Relaxed structures from a DFT study of Mn on Ga's site at the As core of the 30° Shockley partial in GaAs (F-43m)

They can include metastable forms and reference structures, such as a clean host or a free molecule. Learned potentials proposed many of the starting structures, and made any amorphous part.

The defect in the dipole's cell (As288Ga287Mn, net moment 4 μB), relaxed in r2SCAN:
576
Lattice="21.4436 -19.6645 0.9696 20.3312 19.6645 -0.8532 0 0 16.0337" pbc="T T T"
As 12.492 9.402 -0.373
Ga 28.721 10.222 -0.279
As 17.184 6.119 -0.196
As 24.149 6.121 -0.155
Ga 19.507 6.932 -0.159
Ga 26.455 6.935 -0.205
As 19.484 9.388 -0.168
As 26.424 9.387 -0.205
Ga 14.826 10.211 -0.242
Ga 21.802 10.203 -0.158
As 14.855 12.673 -0.211
Ga 24.216 3.669 -0.103
As 21.804 12.659 -0.12
Ga 17.186 13.485 -0.134
Ga 24.114 13.477 -0.143
As 24.137 15.931 -0.063
Ga 15.161 0.38 0.028
As 17.252 15.942 -0.046
Ga 19.583 16.777 -0.015
As 12.924 -0.538 0.13
Ga 26.862 -2.858 0.231
Ga 13.007 -2.96 0.333
As 31.644 -3.585 0.39
Ga 10.726 -6.305 0.485
Ga 31.623 -6.067 0.488
As 10.756 -3.898 0.505
As 8.39 -7.009 0.609
Ga 6.1 -2.898 0.74
Ga 34 -2.808 0.859
As 6.126 -0.427 0.896
Ga 3.893 0.445 0.983
As 41.225 -0.424 1.105
Ga 38.935 0.411 1.164
As 4.214 2.887 1.206
As 34.164 -0.366 1.282
Ga 6.577 3.688 1.266
As 6.633 6.145 1.363
Ga 34.488 3.747 1.508
As 34.526 6.189 1.541
Ga 8.982 6.921 1.539
As 11.416 2.783 1.646
Ga 11.327 10.25 1.606
As 32.189 2.995 1.676
As 13.682 6.119 1.704
Ga 29.907 6.995 1.676
As 29.89 9.433 1.702
Ga 13.728 3.658 1.771
Ga 27.678 3.678 1.848
As 27.62 6.134 1.791
Ga 16.009 6.937 1.793
Ga 22.987 6.932 1.85
As 15.997 9.396 1.776
As 22.957 9.385 1.842
Ga 18.322 10.209 1.833
Ga 25.267 10.197 1.808
As 25.259 12.648 1.843
As 9.562 -0.638 1.86
As 18.42 2.851 1.893
As 25.38 2.855 1.905
Ga 20.735 3.666 1.909
As 20.673 6.118 1.854
As 18.339 12.666 1.873
Ga 20.659 13.485 1.895
As 23.219 -0.421 2.04
As 30.044 -0.408 1.951
Ga 25.52 0.402 2.003
As 20.709 15.941 1.982
Ga 23.024 16.774 1.969
As 16.261 -0.423 2.093
Ga 11.766 0.366 2.071
Ga 18.563 0.403 2.053
As 18.729 -16.789 2.212
Ga 21.04 -15.957 2.178
As 21.045 -3.687 2.186
Ga 16.412 -2.874 2.22
Ga 23.357 -2.871 2.186
As 21.106 -13.502 2.253
Ga 16.498 -12.67 2.316
Ga 23.426 -12.684 2.26
As 16.503 -10.221 2.341
As 23.45 -10.227 2.287
Ga 18.812 -9.407 2.293
Ga 25.774 -9.413 2.327
As 18.791 -6.955 2.276
As 25.768 -6.957 2.301
Ga 21.103 -6.139 2.255
As 14.133 -3.736 2.342
As 28.053 -3.679 2.278
Ga 30.373 -2.821 2.316
Ga 14.163 -6.18 2.371
Ga 28.093 -6.135 2.371
Ga 9.554 -3.031 2.446
Ga 32.17 0.654 2.377
As 30.449 -10.263 2.471
Ga 11.875 -9.443 2.476
As 11.862 -7.002 2.509
As 32.793 -6.936 2.527
Ga 7.23 -6.207 2.629
As 7.245 -3.766 2.689
Ga 35.135 -6.152 2.752
As 35.191 -3.693 2.841
Ga 7.476 0.41 2.789
Ga 37.547 -2.891 2.937
As 2.826 -0.425 2.992
Ga 0.544 0.42 3.045
As 37.79 -0.437 3.151
Ga 35.507 0.366 3.248
As 7.787 2.828 3.26
As 35.615 2.856 3.464
Ga 10.169 3.574 3.578
As 10.161 6.064 3.576
Ga 33.378 6.988 3.567
As 12.493 9.401 3.638
Ga 31.083 3.846 3.691
As 31.049 6.261 3.684
Ga 12.489 6.925 3.683
Ga 28.736 10.222 3.727
As 14.921 2.848 3.824
As 28.84 2.861 3.84
As 17.185 6.121 3.814
Ga 26.462 6.946 3.801
As 19.487 9.391 3.84
As 26.431 9.397 3.802
Ga 14.824 10.217 3.768
As 14.846 12.68 3.801
As 21.913 2.852 3.923
Ga 17.246 3.666 3.88
Ga 24.216 3.669 3.903
As 24.156 6.123 3.851
Ga 19.507 6.935 3.851
Ga 21.805 10.207 3.851
As 21.815 12.665 3.887
Ga 17.178 13.486 3.88
Ga 24.129 13.485 3.865
As 24.179 15.944 3.941
As 19.762 -0.42 4.049
Ga 22.058 0.402 4.031
Ga 28.914 0.38 3.975
As 17.234 15.943 3.975
Ga 19.562 16.774 4
As 26.628 -0.422 4.05
Ga 15.058 0.404 4.077
As 22.181 -16.783 4.177
Ga 17.576 -15.964 4.234
Ga 24.509 -15.951 4.187
As 17.583 -3.694 4.219
As 24.532 -3.692 4.213
Ga 19.882 -2.87 4.182
Ga 26.849 -2.866 4.246
As 12.74 -0.443 4.202
As 17.638 -13.505 4.304
As 24.582 -13.497 4.268
Ga 19.949 -12.684 4.266
Ga 26.915 -12.683 4.327
As 19.966 -10.228 4.294
As 26.95 -10.222 4.345
Ga 22.282 -9.411 4.288
As 22.267 -6.957 4.268
Ga 17.634 -6.145 4.283
Ga 24.587 -6.145 4.289
Ga 12.945 -2.89 4.317
As 13.05 -10.242 4.448
Ga 15.352 -9.42 4.362
Ga 29.286 -9.409 4.448
As 15.335 -6.976 4.358
As 29.299 -6.934 4.399
As 31.66 -3.584 4.394
Ga 10.675 -6.149 4.506
Ga 31.629 -6.067 4.493
As 10.644 -3.674 4.53
As 8.385 -6.996 4.617
Ga 6.168 -2.906 4.74
As 6.401 -0.441 4.849
Ga 34.04 -2.846 4.852
Ga 32.255 0.649 4.861
Ga 4.082 0.417 4.955
As 41.151 -0.426 5.138
Ga 38.864 0.414 5.208
As 4.245 2.875 5.204
As 34.379 -0.432 5.278
Ga 6.594 3.679 5.26
As 6.644 6.141 5.36
Ga 34.509 3.753 5.488
Ga 8.986 6.928 5.54
As 32.227 2.974 5.64
As 34.534 6.193 5.551
Ga 11.328 10.256 5.613
As 11.382 2.783 5.691
As 13.674 6.111 5.719
Ga 29.902 7.005 5.714
As 29.89 9.442 5.723
Ga 13.721 3.646 5.796
Ga 27.669 3.683 5.826
As 27.616 6.139 5.8
Ga 16.006 6.933 5.802
As 15.996 9.393 5.782
Ga 18.323 10.206 5.841
Ga 25.27 10.197 5.818
As 30.242 -0.351 5.945
As 18.438 2.856 5.902
As 25.374 2.856 5.914
Ga 20.748 3.67 5.918
As 20.68 6.123 5.861
Ga 22.992 6.934 5.855
As 22.96 9.387 5.85
As 25.259 12.647 5.857
As 18.343 12.663 5.877
Ga 20.663 13.485 5.899
As 16.31 -0.423 6.047
Ga 18.598 0.407 6.03
Ga 25.484 0.402 6.039
As 20.718 15.942 5.98
Ga 23.034 16.78 5.963
As 23.194 -0.423 6.063
As 18.714 -16.787 6.225
Ga 21.029 -15.955 6.19
As 21.044 -3.688 6.201
Ga 16.415 -2.875 6.211
Ga 23.354 -2.872 6.198
As 21.1 -13.5 6.263
Ga 16.504 -12.669 6.325
Ga 23.42 -12.676 6.27
As 23.45 -10.22 6.295
Ga 18.814 -9.406 6.306
Ga 25.776 -9.404 6.336
As 18.791 -6.955 6.291
As 25.776 -6.946 6.308
Ga 21.102 -6.14 6.268
As 14.124 -3.712 6.301
As 28.076 -3.658 6.281
Ga 30.401 -2.784 6.313
Ga 11.63 0.385 6.268
As 16.506 -10.22 6.359
Ga 14.165 -6.164 6.358
Ga 28.105 -6.119 6.375
As 30.45 -10.259 6.477
Ga 11.878 -9.445 6.453
As 11.869 -7.006 6.455
As 32.79 -6.933 6.538
Ga 7.231 -6.212 6.646
Ga 9.528 -3.006 6.649
As 7.229 -3.772 6.733
Ga 35.13 -6.148 6.771
As 35.176 -3.689 6.877
As 2.869 -0.417 6.931
Ga 37.527 -2.879 6.959
Ga 0.581 0.421 7.002
Ga 7.354 0.436 6.967
As 37.706 -0.419 7.208
As 9.524 -0.609 7.27
Ga 35.411 0.443 7.338
As 7.757 2.858 7.286
As 35.599 2.901 7.484
Ga 10.15 3.607 7.61
As 10.152 6.087 7.587
Ga 33.371 6.996 7.575
As 12.494 9.409 7.645
Ga 31.085 3.73 7.677
As 31.069 6.183 7.683
Ga 12.487 6.935 7.692
Ga 28.725 10.228 7.738
As 14.95 2.854 7.833
As 28.813 2.886 7.838
As 17.196 6.133 7.822
Ga 26.458 6.938 7.812
As 19.49 9.395 7.849
As 26.428 9.39 7.812
Ga 14.829 10.216 7.775
As 14.856 12.677 7.806
Ga 29 0.441 7.909
As 21.914 2.852 7.936
Ga 17.262 3.682 7.885
Ga 24.218 3.672 7.914
As 24.152 6.124 7.862
Ga 19.516 6.942 7.859
Ga 21.806 10.208 7.859
As 21.808 12.663 7.897
Ga 17.188 13.488 7.883
Ga 24.119 13.48 7.874
As 26.699 -0.409 8.027
As 17.254 15.944 7.972
As 24.143 15.934 7.952
Ga 19.585 16.778 8.003
As 12.977 -0.451 8.15
As 19.737 -0.416 8.066
Ga 15.222 0.415 8.053
Ga 22.034 0.4 8.051
As 22.19 -16.783 8.175
Ga 24.518 -15.953 8.183
As 17.568 -3.688 8.227
As 24.543 -3.683 8.22
Ga 19.871 -2.867 8.19
Ga 26.862 -2.857 8.247
Ga 17.577 -15.96 8.251
As 17.639 -13.503 8.316
As 24.585 -13.498 8.266
Ga 19.95 -12.682 8.278
Ga 26.919 -12.69 8.326
As 19.971 -10.227 8.304
As 26.95 -10.226 8.35
Ga 22.286 -9.408 8.298
As 22.274 -6.954 8.277
Ga 17.623 -6.14 8.293
Ga 24.594 -6.138 8.297
Ga 12.994 -2.911 8.319
Ga 15.338 -9.41 8.37
As 15.315 -6.956 8.366
As 29.294 -6.931 8.407
As 31.643 -3.584 8.406
As 13.029 -10.218 8.459
Ga 29.282 -9.403 8.451
Ga 10.734 -6.298 8.503
Ga 31.624 -6.065 8.503
As 10.763 -3.889 8.518
As 8.396 -7.003 8.625
Ga 6.107 -2.896 8.754
Ga 34 -2.807 8.875
As 6.15 -0.423 8.9
Ga 3.909 0.445 8.996
As 41.225 -0.424 9.125
Ga 38.936 0.411 9.183
As 4.218 2.889 9.22
As 34.162 -0.366 9.299
Ga 6.578 3.693 9.281
As 6.633 6.152 9.376
Ga 34.488 3.748 9.526
Ga 8.975 6.95 9.547
As 34.527 6.19 9.559
Ga 11.328 10.259 9.621
As 11.425 2.82 9.676
As 32.189 2.996 9.693
As 13.689 6.134 9.722
Ga 29.909 7 9.693
As 29.893 9.441 9.72
As 9.604 -0.608 9.8
Ga 13.743 3.677 9.795
As 27.623 6.138 9.808
Ga 16.017 6.947 9.81
As 16.002 9.404 9.793
Ga 25.273 10.206 9.825
As 18.436 2.859 9.914
As 25.382 2.857 9.923
Ga 20.747 3.674 9.928
Ga 27.679 3.681 9.866
As 20.681 6.126 9.872
Ga 22.994 6.939 9.867
As 22.964 9.392 9.859
Ga 18.327 10.214 9.85
As 18.342 12.671 9.89
As 25.268 12.657 9.86
Ga 20.663 13.489 9.912
As 30.043 -0.407 9.968
Ga 25.521 0.404 10.021
As 20.715 15.945 9.999
Ga 23.032 16.777 9.985
As 16.309 -0.417 10.1
As 23.221 -0.419 10.058
Ga 11.799 0.411 10.095
Ga 18.596 0.411 10.068
As 18.729 -16.79 10.229
Ga 21.04 -15.957 10.195
As 21.047 -3.685 10.203
Ga 16.417 -2.868 10.231
Ga 23.358 -2.869 10.203
As 21.106 -13.502 10.27
Ga 16.498 -12.67 10.333
Ga 23.426 -12.683 10.277
As 23.451 -10.227 10.304
Ga 18.813 -9.406 10.31
Ga 25.775 -9.412 10.343
As 18.793 -6.954 10.293
As 25.768 -6.955 10.318
Ga 21.104 -6.138 10.272
As 14.121 -3.691 10.342
As 28.053 -3.677 10.295
Ga 30.373 -2.82 10.332
As 16.505 -10.22 10.359
Ga 14.158 -6.148 10.383
Ga 28.094 -6.133 10.387
Ga 32.169 0.655 10.394
As 30.446 -10.243 10.483
Ga 11.877 -9.431 10.496
As 11.863 -6.986 10.532
As 32.794 -6.93 10.544
Ga 9.567 -2.994 10.451
Ga 7.24 -6.193 10.644
As 7.26 -3.749 10.703
Ga 35.136 -6.149 10.768
Ga 7.512 0.425 10.784
As 35.192 -3.691 10.858
Ga 37.547 -2.89 10.955
As 2.84 -0.422 11.006
Ga 0.554 0.421 11.061
As 37.789 -0.436 11.168
Ga 35.506 0.366 11.265
As 7.794 2.845 11.269
As 35.616 2.856 11.48
Ga 10.162 3.64 11.586
As 10.154 6.111 11.576
Ga 33.379 6.991 11.583
Ga 31.083 3.848 11.708
As 31.05 6.263 11.701
Ga 12.49 6.938 11.697
As 12.495 9.413 11.654
Ga 28.741 10.234 11.744
As 14.931 2.856 11.84
As 17.19 6.128 11.831
Ga 26.466 6.952 11.818
As 26.436 9.405 11.819
Ga 14.827 10.222 11.785
As 14.848 12.685 11.818
As 21.917 2.855 11.943
As 28.841 2.862 11.857
Ga 17.253 3.675 11.897
Ga 24.22 3.673 11.921
As 24.16 6.127 11.869
Ga 19.512 6.94 11.868
As 19.491 9.395 11.857
Ga 21.809 10.212 11.867
As 21.82 12.669 11.904
Ga 17.18 13.489 11.897
Ga 24.135 13.491 11.881
Ga 28.913 0.381 11.993
As 17.236 15.945 11.992
As 24.189 15.95 11.958
Ga 19.564 16.775 12.016
As 19.769 -0.417 12.073
As 26.628 -0.421 12.069
Ga 15.094 0.407 12.061
Ga 22.062 0.403 12.053
As 22.183 -16.782 12.192
Ga 24.512 -15.951 12.202
As 17.582 -3.69 12.234
As 24.532 -3.691 12.231
Ga 19.882 -2.868 12.197
As 12.784 -0.377 12.214
Ga 17.577 -15.964 12.251
As 17.64 -13.505 12.32
As 24.584 -13.496 12.284
Ga 19.95 -12.683 12.283
Ga 26.916 -12.682 12.343
As 19.967 -10.227 12.311
Ga 22.283 -9.41 12.305
As 22.268 -6.956 12.286
Ga 17.635 -6.142 12.299
Ga 24.588 -6.144 12.307
Ga 26.85 -2.865 12.264
Ga 12.954 -2.837 12.337
As 26.95 -10.22 12.362
Ga 15.351 -9.412 12.374
As 15.332 -6.963 12.365
As 29.298 -6.93 12.418
As 31.66 -3.582 12.411
As 13.051 -10.237 12.464
Ga 29.284 -9.403 12.466
Ga 10.678 -6.111 12.526
Ga 31.629 -6.065 12.51
As 8.393 -6.979 12.634
As 10.647 -3.622 12.553
Ga 6.179 -2.893 12.755
Ga 34.04 -2.845 12.869
As 6.433 -0.431 12.859
Ga 32.255 0.65 12.878
Ga 4.102 0.418 12.969
As 41.154 -0.424 13.152
Ga 38.866 0.415 13.224
As 4.247 2.876 13.219
As 34.378 -0.431 13.295
Ga 6.594 3.679 13.275
As 6.646 6.141 13.375
Ga 34.51 3.753 13.504
As 11.331 2.78 13.626
As 34.535 6.194 13.566
Ga 8.986 6.933 13.56
Ga 11.327 10.257 13.632
As 32.227 2.976 13.656
As 13.666 6.103 13.731
Ga 29.903 7.007 13.731
As 29.89 9.445 13.739
Ga 13.677 3.628 13.793
Ga 27.67 3.684 13.844
As 27.617 6.14 13.816
Ga 16 6.926 13.818
As 15.993 9.389 13.799
Ga 25.272 10.203 13.835
As 18.434 2.854 13.92
As 25.374 2.856 13.932
Ga 20.745 3.669 13.936
As 20.68 6.123 13.878
Ga 22.993 6.936 13.872
As 22.962 9.389 13.867
Ga 18.321 10.203 13.857
As 18.342 12.662 13.894
As 25.264 12.655 13.874
Ga 20.663 13.485 13.916
As 30.242 -0.351 13.962
As 20.719 15.942 13.996
Ga 23.036 16.781 13.979
As 16.3 -0.423 14.064
As 23.194 -0.423 14.085
Ga 18.591 0.405 14.051
Ga 25.483 0.402 14.059
As 18.715 -16.787 14.241
Ga 21.031 -15.955 14.207
As 21.042 -3.687 14.218
Ga 16.412 -2.874 14.226
Ga 23.352 -2.873 14.216
As 21.102 -13.5 14.28
Ga 16.504 -12.667 14.339
Ga 23.422 -12.676 14.287
As 23.451 -10.22 14.313
Ga 18.814 -9.405 14.321
As 18.79 -6.953 14.307
As 25.776 -6.947 14.326
Ga 21.101 -6.139 14.284
As 14.12 -3.709 14.314
As 28.076 -3.658 14.3
Ga 30.402 -2.784 14.331
Mn 11.587 0.38 14.278
As 16.506 -10.217 14.37
Ga 25.778 -9.405 14.355
Ga 14.165 -6.16 14.369
Ga 28.105 -6.12 14.394
As 30.449 -10.255 14.496
Ga 11.877 -9.439 14.467
As 11.866 -6.997 14.468
As 32.79 -6.931 14.556
Ga 7.237 -6.2 14.664
Ga 9.533 -2.954 14.688
Ga 35.13 -6.148 14.789
As 7.238 -3.755 14.753
As 35.176 -3.688 14.894
As 2.874 -0.416 14.942
Ga 37.527 -2.878 14.975
Ga 0.584 0.421 15.015
Ga 7.352 0.423 15.008
As 37.707 -0.419 15.223
As 7.743 2.851 15.303
As 9.525 -0.568 15.401
Ga 35.411 0.443 15.354
As 35.599 2.901 15.501
Ga 10.145 3.578 15.588
As 10.151 6.07 15.601
Ga 33.371 6.995 15.589
Ga 31.085 3.729 15.693
As 31.069 6.181 15.698
Ga 12.482 6.925 15.707
As 14.916 2.828 15.836
Ga 29 0.441 15.927
As 28.813 2.885 15.855
Ga 17.234 3.663 15.896
As 26.7 -0.41 16.045
As 21.91 2.85 15.954
As 19.724 -0.418 16.09
Ga 22.025 0.398 16.071
As 22.191 -16.783 16.192
Ga 24.52 -15.954 16.2
As 17.563 -3.688 16.245
As 24.542 -3.684 16.237
Ga 19.867 -2.869 16.208
Ga 17.578 -15.959 16.267
As 17.639 -13.501 16.331
As 24.587 -13.499 16.283
Ga 19.95 -12.682 16.294
Ga 26.922 -12.694 16.344
As 19.97 -10.226 16.32
Ga 22.286 -9.408 16.315
As 22.273 -6.954 16.294
Ga 17.621 -6.141 16.31
Ga 24.593 -6.139 16.314
As 26.951 -10.229 16.368
Ga 15.339 -9.412 16.383
As 15.314 -6.962 16.377
As 29.295 -6.935 16.428
As 13.029 -10.22 16.472
Ga 29.284 -9.41 16.475
